Relaxed surfaces of Tl4TiO4 (P42/n)

Miller indices refer to the conventional cell with roughly a = 7.8 Å, c = 6.2 Å. A slab's termination, or an adsorbate's site, needn't be the most stable one. Unless it was free, the lattice is the bulk crystal's, which may come from another functional.

A (100) slab (16 O, 4 Ti and 16 Tl atoms), relaxed in r2SCAN+rVV10 with the first 14 atoms held:
36
Lattice="6.172 0 0 0 7.832 0 0 0 29.6278" pbc="T T F"
Tl 3.15 5.506 11.829
O 0.929 6.404 12.214
Ti 0 0 12.856
O 0.929 1.428 13.498
Tl 3.15 2.326 13.883
O 5.243 7.19 14.284
Tl 0.064 4.943 14.446
Tl 3.022 6.805 15.182
O 4.015 4.558 15.344
Tl 6.108 1.59 15.745
O 2.157 2.488 16.13
Ti 3.086 3.916 16.772
O 2.157 5.344 17.414
Tl 6.108 6.242 17.799
Tl 4.394 4.876 7.692
Tl 5.368 1.574 8.226
O 3.274 2.755 8.452
O 0.245 3.548 9.012
Ti 2.04 3.686 9.411
O 2.567 5.424 9.369
Tl 0.163 6.421 9.892
Tl 2.915 0.826 10.656
O 2.201 3.212 11.164
O 5.215 0.665 11.428
Tl 5.908 3.097 11.733
Tl 3.35 0.819 17.895
O 4.043 3.251 18.2
O 0.885 0.704 18.464
Tl 0.171 3.09 18.971
Tl 2.923 5.327 19.736
Ti 1.046 0.23 20.217
O 0.519 6.324 20.259
O 2.841 0.368 20.616
O 5.984 1.161 21.176
Tl 3.89 2.342 21.402
Tl 4.864 6.872 21.936

A (100) slab (16 O, 4 Ti and 16 Tl atoms), relaxed in r2SCAN+rVV10 with the first 20 atoms held:
36
Lattice="6.172 0 0 0 7.832 0 0 0 32.2264" pbc="T T F"
Tl 0.064 4.943 11.829
Tl 3.022 6.805 12.565
O 4.015 4.558 12.727
Tl 6.108 1.59 13.128
O 2.157 2.488 13.513
Ti 3.086 3.916 14.155
O 2.157 5.344 14.797
Tl 6.108 6.242 15.182
O 4.015 3.274 15.583
Tl 3.022 1.027 15.745
Tl 0.064 2.889 16.481
O 5.243 0.642 16.643
Tl 3.15 5.506 17.044
O 0.929 6.404 17.429
Ti 0 0 18.071
O 0.929 1.428 18.713
Tl 3.15 2.326 19.098
O 5.243 7.19 19.499
Tl 0.064 4.943 19.661
Tl 3.022 6.805 20.397
Tl 1.689 6.706 7.817
O 5.958 0.284 8.577
Tl 5.892 2.632 8.794
O 1.757 6.768 10.155
Ti 0.324 0.017 10.299
O 0.742 1.746 10.839
Tl 3.104 2.375 11.275
O 5.358 7.148 11.524
O 3.9 4.6 20.702
Tl 6.154 1.541 20.952
O 2.344 2.17 21.387
Ti 2.762 3.899 21.927
O 1.329 4.98 22.072
Tl 3.366 1.284 23.433
O 3.3 3.632 23.65
Tl 1.397 5.042 24.409

A (101) slab (24 O, 6 Ti and 24 Tl atoms), relaxed in r2SCAN+rVV10:
54
Lattice="7.832 0 0 0 9.9717 0 0 0 28.0718" pbc="T T F"
Tl 4.848 0.104 6.826
O 7.341 4.808 7.646
Tl 1.532 6.416 7.602
Tl 0.849 0.383 7.993
Tl 5.053 5.236 8.041
O 4.479 8.099 8.049
O 3.274 0.66 8.667
Ti 7.794 4.088 9.226
O 0.607 2.36 9.261
Ti 3.475 8.906 9.312
O 1.8 8.189 9.438
O 1.349 5.1 9.837
Tl 6.579 7.701 10.122
Tl 2.812 2.712 10.154
O 6.212 4.09 10.158
Tl 6.069 1.626 10.688
O 4.35 8.667 10.881
Tl 2.134 6.739 11.378
Tl 1.286 0.109 12.249
Tl 5.474 5.015 12.276
O 7.045 8.097 12.47
O 5.351 2.589 12.779
Tl 1.01 3.855 13.057
Tl 4.832 8.996 13.196
O 2.61 1.519 13.743
O 3.288 4.344 13.835
Ti 3.993 2.661 13.99
Ti 7.755 7.634 14.082
O 0.628 5.951 14.237
O 1.306 8.776 14.328
Tl 6.916 1.299 14.876
Tl 2.906 6.44 15.014
O 6.397 7.706 15.293
O 4.703 2.198 15.602
Tl 2.63 0.215 15.823
Tl 6.274 5.279 15.796
Tl 1.782 3.556 16.694
O 7.398 1.628 17.191
Tl 5.679 8.668 17.384
Tl 5.169 2.594 17.949
O 5.536 6.205 17.913
Tl 1.104 7.583 17.917
O 2.567 5.195 18.235
O 2.116 2.106 18.634
Ti 0.441 1.389 18.76
Ti 3.954 6.207 18.846
O 3.309 7.935 18.811
O 0.642 9.635 19.405
O 7.269 2.196 20.023
Tl 6.695 5.059 20.031
Tl 3.067 9.912 20.079
O 4.407 5.487 20.425
Tl 2.384 3.879 20.47
Tl 6.9 0.22 21.246

A (111) slab (24 O, 6 Ti and 24 Tl atoms), relaxed in r2SCAN+rVV10 with the first 22 atoms held:
54
Lattice="9.9717 0 0 3.8202 9.2109 0 0 0 27.0725" pbc="T T F"
Tl 8.46 1.841 11.086
O 5.072 5.148 11.479
O 12.217 6.399 11.472
Tl 5.008 0.494 11.864
O 9.441 6.973 12.037
O 7.388 0.034 12.299
Tl 4.863 8.803 12.252
Ti 11.137 7.438 12.506
Tl 7.361 6.021 12.845
O 1.785 1.86 12.857
Tl 3.396 5.119 13.232
Tl 10.073 3.876 13.84
Tl 6.108 2.974 14.228
O 11.684 7.135 14.216
Ti 2.331 1.557 14.567
Tl 8.605 0.192 14.821
O 6.081 8.961 14.774
O 4.028 2.022 15.036
Tl 8.46 8.501 15.208
O 1.252 2.596 15.601
O 8.396 3.847 15.594
Tl 5.008 7.154 15.986
Tl 4.098 8.336 6.767
Tl 2.121 3.064 7.275
Tl 7.348 5.821 7.371
O 6.255 7.837 7.799
O 0.969 1.061 7.964
Tl 6.034 2.021 7.979
O 3.744 1.489 8.067
Ti 2.49 0.268 8.591
O 5.859 4.558 8.711
Tl 3.934 6.406 9.709
Tl 9.915 5.585 10.106
O 2.436 0.267 10.408
Ti 6.186 4.134 10.433
O 6.118 2.299 10.501
Tl 2.371 2.672 10.757
O 7.867 4.57 10.975
O 5.601 4.425 16.097
Tl 11.097 6.323 16.315
Ti 7.283 4.861 16.639
O 7.35 6.696 16.571
O 11.033 8.728 16.665
Tl 3.554 3.41 16.967
Tl 9.534 2.589 17.364
O 7.609 4.437 18.361
Ti 10.978 8.727 18.481
O 9.725 7.506 19.006
Tl 7.434 6.974 19.093
O 12.5 7.934 19.109
O 7.213 1.158 19.273
Tl 6.121 3.174 19.701
Tl 11.347 5.931 19.798
Tl 9.371 0.659 20.306

A (211) slab (32 O, 8 Ti and 32 Tl atoms), relaxed in r2SCAN+rVV10 with the first 30 atoms held:
72
Lattice="9.9717 0 0 2.3313 12.4635 0 0 0 28.6225" pbc="T T F"
O 2.418 10.008 11.886
Tl 9.626 5.434 12.071
Tl 10.713 11.744 12.134
O 2.95 7.194 12.274
O 5.193 9.376 12.385
Ti 2.331 2.62 12.788
Ti 3.497 8.852 12.788
O 0.635 2.097 13.191
O 2.878 4.279 13.302
Tl 7.418 12.192 13.442
Tl 6.174 6.038 13.505
O 3.411 1.465 13.69
O 8.553 6.412 14.015
Tl 8.526 2.779 14.237
Tl 9.771 8.934 14.174
Tl 1.122 0 14.386
Tl 2.209 6.31 14.449
O 3.426 8.832 14.607
O 6.238 1.315 14.932
Tl 5.806 9.205 15.117
Tl 4.561 3.051 15.18
O 9.102 10.965 15.32
O 9.013 0.683 15.432
Ti 7.317 0.16 15.834
Ti 8.483 6.391 15.834
O 6.786 5.868 16.237
O 9.029 8.05 16.349
Tl 1.267 3.5 16.489
Tl 2.354 9.809 16.551
O 9.562 5.236 16.736
Tl 7.177 9.042 7.624
Tl 5.191 5.193 7.962
Tl 7.347 1.278 8.141
Tl 9.572 6.045 8.104
O 9.091 10.256 8.259
O 7.233 6.114 8.95
O 6.305 3.359 9.147
O 9.246 4.134 9.497
O 6.726 10.185 9.796
Ti 8.453 10.874 9.78
Ti 7.517 4.55 9.868
O 6.327 0.23 9.964
Tl 10.309 1.938 10.364
Tl 11.083 8.505 10.475
O 2.512 2.583 10.989
Tl 4.885 11.328 10.985
Tl 5.435 2.193 11.169
Tl 3.589 5.186 11.15
O 9.332 10.03 11.167
Tl 7.162 8.335 11.338
O 7.322 4.714 11.653
O 4.658 10.529 16.97
Tl 4.818 6.908 17.285
Tl 4.213 0.587 17.453
O 2.648 5.214 17.456
Tl 8.391 10.057 17.472
O 7.136 0.197 17.634
Tl 7.095 3.916 17.638
Tl 10.868 6.738 18.147
Tl 9.311 0.842 18.259
O 3.322 2.549 18.659
Ti 3.527 4.369 18.842
O 5.254 5.059 18.826
Ti 4.462 10.694 18.754
O 2.734 11.109 19.125
O 5.674 11.884 19.476
O 4.747 9.13 19.672
O 2.889 4.987 20.363
Tl 2.301 1.502 20.481
Tl 2.407 9.198 20.518
Tl 6.789 10.05 20.661
Tl 4.803 6.202 20.999

A (312) slab (48 O, 12 Ti and 48 Tl atoms), relaxed in r2SCAN+rVV10 with the first 42 atoms held:
108
Lattice="12.6797 0 0 -6.6711 15.4581 0 0 0 28.2151" pbc="T T F"
O 6.111 14.114 11.669
O -3.9 15.211 11.844
O -4.011 12.324 11.915
O 2.509 5.637 12.437
O 2.398 2.749 12.508
O 5.066 3.846 12.683
Tl -2.04 13.407 12.916
Tl 4.238 13.329 12.996
O 1.535 14.079 13.006
Tl 1 0.87 13.139
Tl 7.402 0.947 13.059
Ti 3.336 4.175 13.142
Ti 9.675 4.175 13.142
Tl -0.669 7.481 13.145
Tl 5.609 7.404 13.224
O 4.805 9.73 13.277
Tl 2.102 10.48 13.288
Tl -4.3 10.402 13.368
O 7.945 4.504 13.6
O 10.502 2.714 13.846
O -2.067 5.602 13.775
O -2.44 8.598 14.44
O -2.329 11.485 14.369
O 0.229 9.695 14.615
Tl -0.207 3.797 14.848
Tl 6.071 3.72 14.927
O 3.369 4.47 14.938
Tl 2.564 6.796 14.991
Tl 8.842 6.718 15.07
Ti -1.502 10.024 15.073
Ti 4.838 10.024 15.073
Tl -5.506 13.33 15.076
O 6.638 0.12 15.209
Tl 3.935 0.87 15.22
Tl 0.772 13.253 15.156
Tl 10.213 0.793 15.299
O 3.107 10.353 15.532
O 5.775 11.45 15.707
O 5.664 8.563 15.778
O -0.495 1.876 16.3
O 5.402 14.447 16.372
O 2.062 0.086 16.547
Tl 4.862 9.644 7.333
Tl 2.316 6.758 7.435
Tl -2.619 8.403 7.648
O 0.791 8.519 7.814
Tl 6.579 5.607 7.979
O 5.261 7.56 8.644
O 6.783 10.007 8.696
O 8.151 7.268 8.874
Tl -3.861 11.469 9.182
Ti 0.332 8.039 9.449
Ti 6.742 8.333 9.407
Tl 2.137 11.035 9.374
O -4.906 13.503 9.417
Tl 5.121 14.061 9.402
Tl -0.882 14.257 9.362
O 1.318 6.487 9.702
O -1.495 8.001 9.677
O 0.97 15.203 10.435
O 1.025 9.284 10.615
O 0.356 12.4 10.565
O 3.217 13.137 10.816
Tl 9.376 7.02 11.026
Tl 3.141 7.534 11.019
Tl 4.057 1.639 11.129
Tl 0.626 4.682 11.237
O 6.697 8.45 11.2
Ti 1.529 13.697 11.22
Ti -4.846 13.786 11.193
Tl 10.454 1.774 11.298
Tl 5.651 10.752 11.28
O 9.676 3.959 11.35
Tl 6.902 4.599 11.384
Tl -0.968 10.464 11.351
Tl 1.271 9.6 16.831
Tl 2.522 3.447 16.935
Tl 9.142 3.735 16.864
O -1.503 10.241 16.865
Tl -2.281 12.425 16.917
Ti 0.339 0.414 17.023
Ti 6.644 0.502 16.995
O 1.476 5.749 17.015
Tl 7.547 9.518 16.978
Tl 4.116 12.561 17.086
Tl 5.032 6.666 17.196
Tl -1.203 7.18 17.189
O 4.956 1.063 17.399
O 7.148 4.915 17.6
O 7.817 1.8 17.65
O 0.532 14.454 17.78
O 9.668 6.199 18.539
O 6.855 7.713 18.513
Tl 3.053 0.139 18.813
O 0.4 0.697 18.798
Tl 6.036 3.164 18.842
Ti 1.431 5.867 18.808
Ti 7.842 6.16 18.766
Tl 2.384 15.401 18.853
Tl -0.645 2.731 19.033
O 0.022 6.932 19.341
O 1.39 4.193 19.519
O 2.912 6.64 19.571
Tl 1.594 8.592 20.236
O 7.382 5.681 20.401
Tl -1.887 5.797 20.568
Tl 5.858 7.442 20.78
Tl 3.312 4.556 20.882

A (123) slab (48 O, 12 Ti and 48 Tl atoms), relaxed in r2SCAN+rVV10 with the first 46 atoms held:
108
Lattice="12.6797 0 0 -4.8377 16.8315 0 0 0 27.0173" pbc="T T F"
Tl 0.902 7.413 10.898
O 4.735 0.331 11.034
O 10.282 2.395 11.147
O 5.333 5.969 11.206
O -1.8 8.033 11.319
O 4.473 16.423 12.15
O 2.178 1.656 12.263
O 9.909 5.23 12.322
O 2.776 7.294 12.435
Tl 0.207 0.195 12.462
Tl 3.673 9.951 12.501
Tl 6.608 0.212 12.571
Tl 5.278 3.555 12.633
Ti -1.833 6.762 12.622
Ti 4.506 6.762 12.622
Tl -2.605 9.969 12.611
Tl -1 3.573 12.742
Tl 8.744 13.311 12.672
O -0.103 6.229 12.808
Tl 2.466 13.329 12.781
O 5.444 8.293 12.921
O 0.495 11.868 12.98
O 6.042 13.932 13.093
O 4.473 5.49 13.924
O 10.02 7.554 14.037
O 5.071 11.129 14.096
Tl 8.049 6.093 14.236
O -2.062 13.193 14.209
Tl 1.771 6.111 14.345
Tl -1.165 15.849 14.275
Tl 8.744 2.378 14.446
Tl 0.44 9.453 14.407
Ti -0.331 12.66 14.396
Ti 6.009 12.66 14.396
Tl 5.237 15.867 14.385
Tl 6.842 9.471 14.516
Tl 2.466 2.396 14.555
O 7.739 12.128 14.582
O 0.606 14.192 14.695
O 0.495 0.935 14.754
O 6.042 2.999 14.867
O -0.364 11.389 15.698
O 5.182 13.452 15.811
O 5.071 0.196 15.87
O 10.618 2.259 15.983
Tl -3.067 12.009 16.119
Tl -0.651 12.301 7.287
Tl 5.808 12.613 7.306
O -2.516 10.843 7.842
Tl 3.252 16.149 7.891
Tl 3.099 9.511 8.07
O 1.763 11.452 8.083
O 3.69 13.93 8.183
Tl -3.86 14.947 8.786
O 7.672 12.449 8.916
Ti 2.991 12.455 8.979
Tl 9.928 8.585 9.052
O 4.431 11.295 9.078
Tl 11.813 1.578 9.243
Tl 5.562 1.855 9.225
Ti -3.299 11.767 9.15
O 9.929 0.146 9.353
O -2.186 13.226 9.386
O 2.898 1.946 9.529
O 9.155 10.542 10.482
O 2.149 12.789 10.556
Tl 8.554 4.155 10.675
Tl 0.344 11.155 10.652
Tl 6.505 11.244 10.66
O -2.801 16.026 10.689
O 7.557 1.451 10.756
Tl 2.155 3.757 10.757
Tl 5.435 14.56 10.778
Ti 2.982 0.746 10.865
Ti 9.258 0.893 10.89
Tl 7.058 7.495 11.059
Tl -0.922 14.415 11.076
Tl -1.243 5.006 15.941
Tl 3.457 11.927 15.959
Ti 6.095 1.697 16.128
Ti -0.309 1.844 16.152
Tl 5.08 4.862 16.239
O 7.795 1.14 16.261
O 0.636 3.396 16.328
Tl 1.961 15.267 16.342
Tl -4.32 15.665 16.26
Tl 4.01 8.178 16.358
Tl 10.172 8.267 16.365
O 8.366 6.632 16.461
O 1.361 8.88 16.535
O 12.455 0.645 17.489
O 0.021 6.196 17.632
O 5.424 2.445 17.664
Tl 9.791 0.736 17.792
Tl 3.54 1.012 17.775
Ti 1.134 7.655 17.867
O 6.084 8.127 17.939
Ti 7.524 6.967 18.038
Tl 0.587 10.837 17.965
O 2.843 6.973 18.101
Tl 1.695 4.475 18.231
O 6.825 5.492 18.834
O 8.752 7.97 18.934
Tl 7.416 9.911 18.948
Tl 7.263 3.273 19.127
O 0.351 8.579 19.175
Tl 4.707 6.809 19.711
Tl -1.513 7.121 19.73
